Computed properties of Ti2GaAs3 (P-6m2)

The formula and the starting structure were drawn at random, so another structure may well be more stable.

The geometry is from PBE (GPAW, 550 eV cutoff) under symmetry constraints. Values from the machine-learned potential PET-OMAD-S follow a separate relaxation.

Computing times, on virtual CPUs of a shared server
Method | k-points | One run
PBE (GPAW) | 12×12×4 | 81 s on 2 CPUs
r2SCAN (VASP) | 12×12×4 | not given
PET-OMAD-S | n/a | under 1 s on 1 CPU
One run is the wall time to compute the 6-atom cell from scratch, at fixed geometry with those k-points, plus any analysis of its bands, orbitals and charges, which differs between methods.

The density of states is a broadened average over interpolated bands, and can be 20% or more from the value at the Fermi level itself.

{"space_group": "P-6m2 (No. 187)", "abc_angstrom": [3.612, 3.612, 10.397], "angles": [90, 90, 120], "sites": [["Ti", "2i", 0.6667, 0.3333, 0.1541], ["Ga", "1f", 0.6667, 0.3333, 0.5], ["As", "1a", 0, 0, 0], ["As", "2h", 0.3333, 0.6667, 0.2986]]}

Property | Method and value
Formation energy (eV/atom) | PBE gives −0.511, PET-OMAD-S gives −0.550
Volume per atom (Å³) | PBE gives 19.58, PET-OMAD-S gives 17.94
Density of states at E_F (states/eV per atom) | PBE gives 0.38

It has no band gap in PBE, and the states at the Fermi level are mainly Ti d.

At 0 K, PBE finds almost no stiffness against one strain.